Relaxed structures: Pm-3m BaNbO3(110) on Fm-3m Cu(110)

3 cells of BaNbO3(110) on 8 of Cu(110), with [1-11] along [001]; the film is strained by +0.8% and +0.8% in the plane and −0.5% along its normal. The learned potential PET-MAD placed the film on the substrate, for up to three pairs of terminations. DFT then relaxed up to 6 Å on each side of the interface, with the rest of the substrate held and the rest of the film rigid, and the same atoms of each slab alone.

The interface (12 Ba, 80 Cu, 12 Nb and 36 O atoms), relaxed in r2SCAN+rVV10:
140
Lattice="0 7.1388 0 -10.0957 0 0 0 0 38.4" pbc="T T F"
Cu -8.83 1.783 7.387
Cu -6.306 1.783 7.387
Cu -3.782 1.783 7.387
Cu -1.258 1.783 7.387
Cu -8.83 5.352 7.387
Cu -6.306 5.352 7.387
Cu -3.782 5.352 7.387
Cu -1.258 5.352 7.387
Cu -10.092 3.568 8.523
Cu -7.568 3.568 8.523
Cu -5.044 3.568 8.523
Cu -2.52 3.568 8.523
Cu -10.092 7.137 8.523
Cu -7.568 7.137 8.523
Cu -5.044 7.137 8.523
Cu -2.52 7.137 8.523
Cu -8.829 1.785 9.82
Cu -6.305 1.785 9.82
Cu -3.781 1.785 9.82
Cu -1.257 1.785 9.82
Cu -8.829 5.354 9.82
Cu -6.305 5.354 9.82
Cu -3.781 5.354 9.82
Cu -1.257 5.354 9.82
Cu -10.094 0 11.055
Cu -7.57 0 11.055
Cu -5.046 0 11.055
Cu -2.523 0 11.055
Cu -10.094 3.569 11.055
Cu -7.57 3.569 11.055
Cu -5.046 3.569 11.055
Cu -2.523 3.569 11.055
Cu -8.834 1.785 12.293
Cu -6.31 1.785 12.293
Cu -3.786 1.785 12.293
Cu -1.262 1.785 12.293
Cu -8.834 5.354 12.293
Cu -6.31 5.354 12.293
Cu -3.786 5.354 12.293
Cu -1.262 5.354 12.293
Cu -7.581 0.001 13.556
Cu -2.524 0.006 13.561
Cu 0 0.003 13.558
Cu -7.568 3.569 13.565
Cu -5.056 3.574 13.558
Cu -2.526 3.568 13.56
Cu -0.001 3.56 13.555
Cu -5.049 7.135 13.553
Cu -8.832 1.791 14.837
Cu -6.316 1.782 14.815
Cu -3.788 1.781 14.813
Cu -1.27 1.8 14.836
Cu -8.841 5.348 14.815
Cu -1.266 5.342 14.806
Cu -6.315 5.355 14.833
Cu -3.791 5.359 14.823
Cu -5.068 0.007 16.074
Cu -0.003 0.042 16.061
Cu -10.087 3.552 16.088
Cu -7.583 3.571 16.105
Cu -5.048 3.551 16.066
Cu -2.549 3.581 16.108
Cu -7.58 7.138 16.065
Cu -2.509 7.119 16.082
Cu -3.745 1.696 17.32
Cu -6.324 1.795 17.322
Cu -1.182 5.337 17.26
Cu -8.838 5.398 17.328
Cu -3.862 5.377 17.319
Cu -8.837 1.794 17.399
Cu -1.335 1.846 17.379
Cu -6.306 5.315 17.368
Cu -7.497 0.041 18.523
Cu -0.018 0.068 18.468
Cu -4.938 3.458 18.465
Cu -2.547 6.947 18.54
Cu -0.046 3.484 18.62
Cu -7.64 3.586 18.563
Cu -2.501 3.951 18.647
Cu -5.106 7.11 18.603
O -4.745 2.403 20.145
O -1.221 7.026 20.096
O -7.834 4.588 20.223
Ba -2.161 2.162 21.125
Nb -5.505 1.109 21.215
Ba -5.455 4.711 21.199
Nb -8.825 3.394 21.259
Nb -2.082 5.779 21.251
Ba -8.86 6.873 21.285
O -3.815 6.917 21.345
O -7.283 2.054 21.359
O -0.48 4.53 21.359
O -9.789 2.087 22.614
O -3.023 4.481 22.631
O -6.403 6.868 22.642
O -4.717 2.079 22.811
O -8.117 4.467 22.836
O -1.35 6.833 22.81
Nb -0.481 0.964 24.134
Ba -7.2 2.154 24.124
O -2.147 2.163 24.137
Nb -3.836 3.34 24.125
O -5.512 4.548 24.132
Ba -0.487 4.517 24.131
Nb -7.204 5.725 24.139
Ba -3.843 6.915 24.109
O -8.876 6.934 24.151
O -9.717 2.172 25.567
O -4.667 2.172 25.567
O -8.032 4.552 25.567
O -2.987 4.552 25.567
O -6.352 6.932 25.567
O -1.301 6.932 25.567
Nb -5.512 0.98 27.016
Ba -2.166 2.147 27.017
O -7.193 2.174 27.023
Nb -8.878 3.359 27.016
Ba -5.531 4.526 27.017
O -0.462 4.553 27.023
Nb -2.147 5.739 27.016
Ba -8.896 6.906 27.017
O -3.827 6.933 27.023
O -9.766 2.098 28.328
O -3.036 4.478 28.328
O -6.401 6.857 28.328
O -4.714 2.109 28.516
O -8.08 4.489 28.516
O -1.349 6.868 28.516
Nb -0.358 1.133 29.887
O -2.149 2.165 29.852
Nb -3.723 3.513 29.887
O -5.514 4.545 29.852
Nb -7.088 5.893 29.887
O -8.88 6.925 29.852
Ba -7.165 2.215 30.007
Ba -0.434 4.594 30.007
Ba -3.799 6.974 30.007
O -9.655 2.262 31.079
O -2.924 4.642 31.079
O -6.289 7.021 31.079

The strained slab of Pm-3m BaNbO3(110) alone (12 Ba, 12 Nb and 36 O atoms), relaxed in r2SCAN+rVV10:
60
Lattice="0 7.1388 0 -10.0957 0 0 0 0 25.6" pbc="T T F"
O -4.63 2.238 7.327
O -7.994 4.618 7.328
O -1.263 6.999 7.328
Ba -2.148 2.184 8.394
Ba -5.512 4.562 8.394
Ba -8.879 6.941 8.395
Nb -5.438 1.099 8.505
O -7.253 2.094 8.515
Nb -8.803 3.479 8.505
O -0.522 4.474 8.515
Nb -2.072 5.859 8.504
O -3.887 6.853 8.515
O -9.793 2.068 9.844
O -3.062 4.448 9.846
O -6.428 6.827 9.845
O -4.766 2.041 10.069
O -8.131 4.421 10.069
O -1.401 6.8 10.07
O -2.165 2.15 11.332
O -5.53 4.53 11.333
O -8.896 6.91 11.332
Nb -0.487 0.957 11.353
Ba -7.235 2.126 11.379
Nb -3.852 3.337 11.353
Ba -0.504 4.505 11.378
Nb -7.218 5.717 11.354
Ba -3.869 6.885 11.378
O -9.734 2.156 12.797
O -4.683 2.156 12.798
O -8.049 4.536 12.798
O -3.004 4.536 12.797
O -6.369 6.916 12.797
O -1.318 6.916 12.798
Nb -5.529 0.964 14.247
Ba -2.182 2.131 14.247
Nb -8.894 3.343 14.247
Ba -5.548 4.51 14.247
Nb -2.164 5.723 14.247
Ba -8.913 6.89 14.247
O -7.209 2.158 14.254
O -0.479 4.537 14.254
O -3.844 6.917 14.254
O -9.783 2.082 15.559
O -3.053 4.462 15.559
O -6.418 6.841 15.559
O -4.731 2.093 15.747
O -8.096 4.473 15.747
O -1.366 6.852 15.747
Nb -0.374 1.117 17.118
O -2.166 2.149 17.083
Nb -3.74 3.497 17.118
O -5.531 4.529 17.083
Nb -7.105 5.877 17.118
O -8.896 6.909 17.083
Ba -7.181 2.199 17.238
Ba -0.451 4.579 17.238
Ba -3.816 6.958 17.238
O -9.671 2.246 18.31
O -2.941 4.626 18.31
O -6.306 7.005 18.31
